Relaxed surfaces of LaSrRh2O6 (Pmn21)

Miller indices refer to the conventional cell with roughly a = 7.9 Å, b = 5.6 Å, c = 5.5 Å. A slab's termination, or an adsorbate's site, needn't be the most stable one. Unless it was free, the lattice is the bulk crystal's, which may come from another functional.

A (010) slab (4 La, 24 O, 8 Rh and 4 Sr atoms, net moment 3.8 μB), relaxed in r2SCAN:
40
Lattice="5.5375 0 0 0 7.8618 0 0 0 26.437" pbc="T T F"
O 3.764 2.163 7.988
O 3.764 5.698 7.988
Sr 2.778 0 8.626
O 0.3 3.931 8.801
O 5.286 0 8.974
Rh 5.357 2.044 9.048
Rh 5.357 5.817 9.048
La 2.752 3.931 9.137
O 1.648 1.673 10.095
O 1.648 6.189 10.095
O 4.52 2.238 10.793
O 4.52 5.624 10.793
La 0.172 0 11.481
O 2.365 3.931 11.537
O 3.293 0 11.8
Rh 2.793 1.974 11.766
Rh 2.793 5.887 11.766
Sr 0.023 3.931 12.188
O 1.143 1.629 12.941
O 1.143 6.233 12.941
O 3.911 2.302 13.496
O 3.911 5.56 13.496
Sr 2.792 0 14.249
O 0.524 3.931 14.637
Rh 0.024 1.957 14.671
Rh 0.024 5.905 14.671
O 5.134 0 14.9
La 2.94 3.931 14.956
O 1.752 1.693 15.643
O 1.752 6.169 15.643
O 4.417 2.258 16.342
O 4.417 5.604 16.342
La 5.521 0 17.3
Rh 2.588 1.886 17.389
Rh 2.588 5.975 17.389
O 2.517 3.931 17.463
O 3.069 0 17.636
Sr 0.01 3.931 17.811
O 0.996 1.768 18.449
O 0.996 6.094 18.449

A (100) slab (4 La, 24 O, 8 Rh and 4 Sr atoms, net moment 3.7 μB), relaxed in r2SCAN with the first 14 atoms held:
40
Lattice="5.5375 0 0 0 5.6597 0 0 0 29.741" pbc="T T F"
O 1.122 2.569 13.373
O 1.619 5.432 13.385
Rh 2.77 1.425 13.717
Rh 0.002 4.234 13.716
O 4.388 0.228 14.048
O 3.89 3.091 14.059
O 2.338 1.257 15.682
Sr 5.488 1.668 15.682
O 0.484 4.137 15.682
La 2.835 4.517 15.682
O 4.388 0.228 17.316
O 3.89 3.091 17.304
Rh 2.77 1.425 17.647
Rh 0.002 4.234 17.648
O 2.533 1.28 7.716
O 0.348 4.218 7.726
Sr 0.036 1.691 7.926
La 2.675 4.57 8.04
O 3.875 3.12 9.392
O 4.443 0.268 9.453
Rh 2.787 1.428 9.749
Rh 0.007 4.233 9.75
O 1.083 2.524 10.032
O 1.694 5.373 10.038
O 5.124 4.399 11.748
La 0.054 1.132 11.756
O 3.252 1.522 11.75
Sr 2.73 3.974 11.779
O 1.133 2.582 17.986
O 1.62 5.435 17.977
O 3.294 1.547 19.587
O 5.054 4.443 19.582
La 0.108 1.203 19.672
Sr 2.682 4.042 19.685
O 1.259 2.651 21.158
O 1.432 5.536 21.159
Rh 2.86 1.312 21.502
Rh 5.414 4.131 21.493
O 4.059 2.819 21.926
O 4.228 5.658 21.919

A (120) slab (8 La, 48 O, 16 Rh and 8 Sr atoms, net moment 7.8 μB), relaxed in r2SCAN:
80
Lattice="5.5375 0 0 0 16.7112 0 0 0 26.2702" pbc="T T F"
O 2.577 1.917 8.092
O 4.49 16.574 8.099
O 3.714 8.814 8.172
O 0.388 10.431 8.293
Rh 2.658 3.728 8.51
Sr 5.499 1.991 8.618
O 1.209 4.823 8.711
O 4.256 4.544 8.839
La 2.722 10.935 8.763
O 1.648 13.175 9.007
Rh 2.932 0.264 9.165
Rh 5.343 8.935 9.16
Sr 2.735 6.916 9.434
La 0.037 14.864 9.433
O 4.26 12.769 9.522
O 5.182 7.032 9.815
O 3.335 15.296 10.13
O 1.072 0.396 10.209
Rh 0.007 5.03 10.295
O 1.63 8.931 10.279
O 3.842 1.336 10.561
Rh 2.778 13.454 10.58
O 0.464 3.113 10.803
O 4.486 9.642 10.752
O 2.305 11.527 10.996
O 1.648 5.738 11.34
La 2.768 3.274 11.512
Sr 5.482 11.741 11.462
O 1.096 14.187 11.528
Rh 5.508 1.31 11.704
Rh 2.754 9.721 11.782
O 4.342 5.213 11.985
La 0.101 7.745 12.133
O 3.906 13.655 12.268
Sr 2.635 16.161 12.292
O 3.271 7.865 12.444
O 5.044 16.281 12.621
O 1.596 1.532 12.994
O 1.099 9.772 12.98
Rh 2.75 6.001 13.06
Rh 5.519 14.409 13.21
O 4.365 2.167 13.276
O 3.868 10.638 13.29
O 2.275 4.128 13.65
O 0.502 12.544 13.826
Sr 5.403 4.249 13.978
O 1.137 6.755 14.002
La 2.87 12.665 14.137
O 1.574 15.197 14.285
Rh 5.522 10.689 14.488
Rh 2.739 2.389 14.566
O 3.864 6.222 14.743
La 0 0.425 14.758
Sr 2.713 8.669 14.808
O 4.417 14.672 14.93
O 5.074 8.883 15.274
O 3.233 0.586 15.467
O 1.717 10.768 15.518
O 1.073 2.362 15.71
Rh 0.009 6.956 15.69
O 4.398 11.479 15.992
Rh 2.776 15.379 15.975
O 3.84 3.303 16.061
O 0.566 5.113 16.14
O 2.414 13.378 16.455
O 1.491 7.641 16.749
La 2.806 5.545 16.838
Sr 5.504 13.494 16.836
Rh 0.164 3.435 17.105
Rh 2.574 11.475 17.11
O 4.416 7.235 17.264
O 1.488 15.865 17.431
La 5.491 9.475 17.508
O 3.978 15.586 17.559
Sr 2.73 1.707 17.652
Rh 5.427 16.682 17.761
O 3.157 9.979 17.977
O 0.946 11.596 18.098
O 5.346 1.782 18.179
O 1.721 3.836 18.171

A (001) slab (4 La, 24 O, 8 Rh and 4 Sr atoms, net moment 3.8 μB), relaxed in r2SCAN with the first 16 atoms held:
40
Lattice="5.6597 0 0 0 7.8618 0 0 0 26.2176" pbc="T T F"
O 1.257 3.931 11.307
Sr 3.991 0 11.689
Rh 1.425 1.966 11.74
Rh 1.425 5.896 11.74
La 4.517 3.931 11.805
O 1.523 0 12.223
O 3.091 2.308 12.86
O 3.091 5.553 12.86
O 0.228 2.297 13.357
O 0.228 5.565 13.357
O 4.403 0 14.076
Rh 4.234 1.965 14.509
Sr 1.668 3.931 14.458
Rh 4.234 5.897 14.509
La 1.142 0 14.573
O 4.137 3.931 14.992
O 0.373 1.966 7.993
O 0.373 5.896 7.993
O 4.126 0 8.601
Sr 1.561 3.931 8.908
La 1.265 0 8.99
Rh 4.429 1.902 9.034
Rh 4.429 5.959 9.034
O 4.326 3.931 9.366
O 2.598 1.737 10.073
O 2.598 6.125 10.073
O 5.439 1.567 10.68
O 5.439 6.295 10.68
O 2.519 1.704 15.462
O 2.519 6.158 15.462
O 5.454 1.698 16.146
O 5.454 6.164 16.146
O 1.318 3.931 17.145
Rh 1.684 1.942 17.206
Rh 1.684 5.92 17.206
La 4.474 3.931 17.3
Sr 4.251 0 17.518
O 1.519 0 17.579
O 3.289 2.16 18.242
O 3.289 5.701 18.242

A (011) slab (6 La, 36 O, 12 Rh and 6 Sr atoms, net moment 5.5 μB), relaxed in r2SCAN with the first 20 atoms held:
60
Lattice="7.8618 0 0 0 7.9181 0 0 0 26.1922" pbc="T T F"
O 1.623 2.994 11.827
O 6.239 2.994 11.827
O 3.931 4.782 11.778
O 0 0.597 12
Rh 1.965 1.02 12.191
Rh 5.897 1.02 12.191
Rh 1.966 4.964 12.206
Rh 5.896 4.964 12.206
O 3.931 1.427 12.468
O 2.297 6.951 12.524
O 5.565 6.951 12.524
O 0 5.232 12.619
Sr 0 3.094 13.963
La 0 7.148 14.033
O 1.634 1.295 14.184
O 6.228 1.295 14.184
O 2.308 4.557 14.171
O 5.553 4.557 14.171
Sr 3.931 6.691 14.318
La 3.931 2.799 14.414
O 3.931 1.07 7.845
O 1.888 7.028 7.888
O 5.974 7.028 7.888
O 0 4.868 7.992
Rh 2.056 1.034 8.303
Rh 5.806 1.034 8.303
Rh 1.951 5.129 8.333
Rh 5.911 5.129 8.333
O 0 1.229 8.609
O 2.038 3.081 8.68
O 5.824 3.081 8.68
O 3.931 5.173 8.732
La 0 3.203 9.954
Sr 0 7.162 9.954
O 2.337 0.654 10.229
O 5.525 0.654 10.229
Sr 3.931 2.883 10.227
O 1.625 5.432 10.262
O 6.237 5.432 10.262
La 3.931 6.812 10.426
O 3.931 0.59 15.912
O 1.558 6.906 15.892
O 6.304 6.906 15.892
O 0 4.464 15.971
Rh 1.946 0.971 16.2
Rh 5.916 0.971 16.2
Rh 1.959 4.925 16.182
Rh 5.902 4.925 16.182
O 2.358 2.944 16.479
O 5.504 2.944 16.479
O 3.931 5.33 16.539
O 0 1.342 16.573
La 0 3.232 17.883
Sr 0 6.999 17.882
La 3.931 7.201 17.931
O 2.153 0.748 18.232
O 5.709 0.748 18.232
Sr 3.931 3.271 18.185
O 1.722 4.989 18.227
O 6.14 4.989 18.227

A (211) slab (8 La, 48 O, 16 Rh and 8 Sr atoms, net moment 7.8 μB), relaxed in r2SCAN with the first 32 atoms held:
80
Lattice="7.9181 0 0 -0.1728 11.1568 0 0 0 26.4666" pbc="T T F"
O 0.879 4.917 11.309
La 4.643 2.208 11.712
Sr 0.779 2.257 11.663
Rh 2.853 4.899 11.808
Rh 6.827 4.89 11.819
O 0.794 10.008 11.808
Rh 2.781 10.467 11.818
Rh 6.725 10.479 11.809
O 4.751 10.978 11.795
Sr 1.054 7.584 11.913
La 4.946 7.516 11.981
O 4.84 4.897 12.279
O 7.009 6.578 12.912
O 2.577 3.252 12.978
O 3.189 8.832 12.961
O 7.321 0.842 13.068
O 7.234 3.737 13.447
O 2.445 6.088 13.398
O 6.45 9.298 13.449
O 2.686 0.403 13.505
O 4.924 2.108 14.098
La 0.597 10.556 14.501
Sr 4.651 10.606 14.452
Rh 2.954 2.082 14.608
Rh 6.898 2.091 14.597
O 4.84 7.2 14.597
Rh 2.853 7.67 14.598
Rh 6.827 7.659 14.607
O 0.879 8.17 14.584
Sr 5.1 4.776 14.702
La 1.074 4.707 14.77
O 0.967 2.089 15.068
O 6.784 3.905 7.999
O 2.609 5.979 7.997
O 6.937 9.382 8.028
O 2.728 0.358 8.063
O 4.781 7.637 8.573
Sr 4.743 4.955 8.786
O 0.946 2.504 8.882
La 0.738 5.013 8.96
Sr 4.865 10.506 9.004
Rh 2.845 1.95 9.081
Rh 6.883 2.309 9.09
Rh 2.886 7.549 9.084
Rh 6.675 7.826 9.083
O 4.864 1.819 9.157
La 0.876 10.301 9.199
O 0.805 7.693 9.388
O 7.213 0.491 10.142
O 6.509 6.032 10.144
O 2.976 9.364 10.112
O 3.149 3.725 10.174
O 6.242 8.917 10.663
O 2.608 1.003 10.794
O 6.572 3.18 10.812
O 3.14 6.607 10.782
O 6.68 0.366 15.625
O 3.143 3.796 15.621
O 7.229 5.995 15.652
O 3.397 9.142 15.796
O 6.605 3.265 16.247
O 3.291 0.931 16.26
O 2.58 6.477 16.267
O 6.548 8.759 16.309
O 0.861 10.453 16.976
Rh 2.9 4.674 17.337
O 4.878 5.205 17.285
La 4.703 7.61 17.323
Sr 0.781 7.81 17.3
Rh 2.893 10.287 17.287
Rh 6.696 10.589 17.323
Rh 6.905 5.038 17.363
Sr 1.102 1.969 17.538
La 5.025 2.023 17.514
O 0.91 4.503 17.55
O 4.792 10.52 17.821
O 6.961 1.032 18.406
O 3.187 3.088 18.42
O 6.842 6.602 18.391
O 2.835 8.711 18.362
